Relaxed surfaces of LaNi2B2 (C2/c)

Miller indices refer to the conventional cell with roughly a = 8.6 Å, b = 5.6 Å, c = 6.9 Å, beta = 127.5°. A slab's termination, or an adsorbate's site, needn't be the most stable one. Unless it was free, the lattice is the bulk crystal's, which may come from another functional.

A (11-1) slab (12 B, 6 La and 12 Ni atoms), relaxed in r2SCAN:
30
Lattice="5.158 0 0 -1.3247 5.9401 0 0 0 27.4255" pbc="T T F"
La 4.046 1.212 7.836
Ni 2.605 3.657 8.347
B 1.436 2.129 8.781
Ni 1.526 0.223 9.333
Ni 0.32 3.75 9.286
B 3.762 4.907 9.314
B 1.969 5.138 9.518
B 0.494 1.804 10.206
Ni 4.534 0.197 10.83
La 3.036 2.748 11.077
La 0.538 5.173 12.056
Ni 0.361 1.799 12.344
B 4.382 0.16 12.943
B 1.592 2.835 13.614
Ni 3.206 4.17 13.663
Ni 3.386 1.747 13.762
B -0.158 3.081 13.812
B 2.21 5.757 14.483
Ni 1.073 4.118 15.081
La 0.896 0.744 15.37
La 3.556 3.168 16.349
Ni 2.058 5.719 16.596
B 0.94 4.112 17.219
B 4.623 0.779 17.908
B 2.83 1.01 18.112
Ni 1.114 2.167 18.139
Ni -0.092 5.694 18.093
B -0.002 3.788 18.645
Ni 3.987 2.26 19.079
La 2.546 4.705 19.589

A (110) slab (12 B, 6 La and 12 Ni atoms), relaxed in r2SCAN:
30
Lattice="5.158 0 0 1.7558 5.8273 0 0 0 27.6343" pbc="T T F"
La 5.205 2.866 7.796
B 2.853 1.655 8.335
Ni 5.308 5.744 8.603
B 1.976 5.134 9.238
Ni 2.449 3.179 9.394
B 3.705 4.777 9.414
Ni 1.447 0.928 9.524
Ni 5.478 4.118 10.331
B 1.294 2.473 10.969
La 3.947 1.209 11.11
La 3.012 4.607 12.16
B 5.643 3.364 12.279
Ni 1.447 1.671 12.89
Ni 5.498 4.913 13.722
B 4.997 0.728 13.814
B 3.241 1.071 13.82
Ni 4.496 2.713 13.912
Ni 1.634 0.127 14.744
B 4.351 4.262 15.356
La 1.824 3.019 15.475
La 4.292 0.589 16.525
B 3.542 5.152 16.665
Ni 4.516 3.508 17.303
Ni 1.634 0.87 18.11
B 1.131 2.849 18.221
Ni 2.387 4.447 18.24
B 2.86 2.492 18.396
Ni 4.686 1.882 19.032
B 0.227 0.144 19.299
La 4.789 4.76 19.838

A (021) slab (20 B, 10 La and 20 Ni atoms), relaxed in r2SCAN:
50
Lattice="6.086 0 0 -0.3654 8.6319 0 0 0 27.5169" pbc="T T F"
B -0.117 5.655 8.37
B 2.851 3.556 8.541
La 1.351 1.096 8.607
La 4.045 7.529 8.555
Ni 4.084 2.036 8.792
Ni 4.622 4.395 8.84
Ni 0.954 4.116 8.884
Ni 1.335 6.627 9.098
B 2.712 5.093 9.254
B 5.667 2.864 9.743
B 5.08 1.288 10.321
B 1.459 7.856 10.73
Ni 2.835 6.291 10.949
Ni 3.59 0.132 11.143
Ni 5.608 8.342 11.224
La 3.07 3.16 11.347
La -0.053 5.343 11.302
Ni 0.286 2.24 11.569
B 1.631 0.695 11.668
B 4.126 7.189 12.189
B 3.52 5.639 12.807
B 0.335 3.43 13.311
Ni 1.693 1.844 13.498
La 1.63 7.476 13.746
La 4.955 0.935 13.771
Ni 4.496 4.023 13.764
Ni 2.089 4.388 13.753
Ni 4.892 6.567 14.019
B 0.165 4.981 14.206
B 3.066 2.772 14.71
B 2.459 1.222 15.328
B 4.955 7.716 15.849
Ni 0.213 6.171 15.947
La 0.552 3.068 16.215
La 3.515 5.25 16.17
Ni 0.977 0.069 16.293
Ni 2.995 8.278 16.374
Ni 3.751 2.12 16.568
B 5.127 0.555 16.786
B 1.505 7.122 17.196
B 0.918 5.547 17.774
B 3.873 3.318 18.263
Ni 5.25 1.784 18.419
Ni 5.631 4.295 18.633
Ni 1.963 4.016 18.677
Ni 2.502 6.375 18.725
La 5.234 7.315 18.91
La 2.541 0.882 18.962
B 3.734 4.855 18.976
B 0.617 2.756 19.147
